Relaxed crystal structures

Co5Pt2 (C2/m), relaxed in r2SCAN:
{"group": "C2/m", "cell": {"a": 8.197, "b": 3.654, "c": 5.804, "beta": 98.7}, "sites": [["Co", "2a", 0, 0, 0], ["Co", "4i", 0.1498, 0, 0.4258], ["Co", "4i", 0.2865, 0, 0.8563], ["Pt", "4i", 0.4278, 0, 0.2789]]}

Co3PtAl4 (P4/mmm), relaxed in r2SCAN:
{"group": "P4/mmm", "cell": {"a": 5.761, "c": 2.949}, "sites": [["Pt", "1a", 0, 0, 0], ["Co", "1c", 0.5, 0.5, 0], ["Co", "2f", 0, 0.5, 0], ["Al", "4k", 0.2611, 0.2611, 0.5]]}

Co3PtBe4 (P4/mmm), relaxed in r2SCAN:
{"group": "P4/mmm", "cell": {"a": 5.315, "c": 2.646}, "sites": [["Pt", "1a", 0, 0, 0], ["Co", "1c", 0.5, 0.5, 0], ["Co", "2f", 0, 0.5, 0], ["Be", "4k", 0.2649, 0.2649, 0.5]]}

Co3PtSi4 (R3), relaxed in r2SCAN:
{"group": "R3", "cell": {"a": 6.349, "c": 7.888}, "sites": [["Pt", "3a", 0, 0, 0.14], ["Co", "9b", 0.367, 0.4337, 0.2752], ["Si", "3a", 0, 0, 0.8235], ["Si", "9b", 0.3072, 0.9026, 0.0556]]}

CoPtSi (Pnma), relaxed in r2SCAN:
{"group": "Pnma", "cell": {"a": 5.849, "b": 3.711, "c": 6.887}, "sites": [["Pt", "4c", 0.0371, 0.25, 0.6714], ["Co", "4c", 0.1453, 0.25, 0.0606], ["Si", "4c", 0.7678, 0.25, 0.127]]}

Co3PtGa4 (P4/mmm), relaxed in r2SCAN:
{"group": "P4/mmm", "cell": {"a": 5.787, "c": 2.996}, "sites": [["Pt", "1a", 0, 0, 0], ["Co", "1c", 0.5, 0.5, 0], ["Co", "2f", 0, 0.5, 0], ["Ga", "4k", 0.2623, 0.2623, 0.5]]}

Co4PtGa5 (P4/m), relaxed in r2SCAN:
{"group": "P4/m", "cell": {"a": 6.589, "c": 2.846}, "sites": [["Pt", "1a", 0, 0, 0], ["Co", "4j", 0.2039, 0.3893, 0], ["Ga", "4k", 0.3213, 0.1041, 0.5], ["Ga", "1d", 0.5, 0.5, 0.5]]}

Co2PtAl3 (P-3m1), relaxed in r2SCAN:
{"group": "P-3m1", "cell": {"a": 4.137, "c": 5.102}, "sites": [["Pt", "1a", 0, 0, 0], ["Co", "2d", "1/3", "2/3", 0.6687], ["Al", "1b", 0, 0, 0.5], ["Al", "2d", "1/3", "2/3", 0.1855]]}

Co4PtGa5 (R-3m), relaxed in r2SCAN:
{"group": "R-3m", "cell": {"a": 4.116, "c": 25.459}, "sites": [["Pt", "3a", 0, 0, 0], ["Co", "6c", 0, 0, 0.1994], ["Co", "6c", 0, 0, 0.4012], ["Ga", "6c", 0, 0, 0.1042], ["Ga", "6c", 0, 0, 0.2949], ["Ga", "3b", 0, 0, 0.5]]}

Co3PtGa5 (R3m), relaxed in r2SCAN:
{"group": "R3m", "cell": {"a": 4.067, "c": 25.403}, "sites": [["Pt", "3a", 0, 0, 0.998], ["Co", "3a", 0, 0, 0.1967], ["Co", "3a", 0, 0, 0.5956], ["Co", "3a", 0, 0, 0.8021], ["Ga", "3a", 0, 0, 0.0994], ["Ga", "3a", 0, 0, 0.2939], ["Ga", "3a", 0, 0, 0.4949], ["Ga", "3a", 0, 0, 0.7081], ["Ga", "3a", 0, 0, 0.8951]]}

Co4PtGa5 (P4/mmm), relaxed in r2SCAN:
{"group": "P4/mmm", "cell": {"a": 2.918, "c": 14.453}, "sites": [["Pt", "1a", 0, 0, 0], ["Co", "2g", 0, 0, 0.2104], ["Co", "2g", 0, 0, 0.4039], ["Ga", "2h", 0.5, 0.5, 0.1175], ["Ga", "2h", 0.5, 0.5, 0.3083], ["Ga", "1d", 0.5, 0.5, 0.5]]}

Co4PtGa5 (R-3m), relaxed in r2SCAN:
{"group": "R-3m", "cell": {"a": 4.071, "c": 55.397}, "sites": [["Co", "3a", 0, 0, 0], ["Co", "3b", 0, 0, 0.5], ["Co", "6c", 0, 0, 0.181], ["Co", "6c", 0, 0, 0.3648], ["Co", "6c", 0, 0, 0.4577], ["Pt", "6c", 0, 0, 0.2721], ["Ga", "6c", 0, 0, 0.0445], ["Ga", "6c", 0, 0, 0.1362], ["Ga", "6c", 0, 0, 0.2258], ["Ga", "6c", 0, 0, 0.3199], ["Ga", "6c", 0, 0, 0.4144]]}
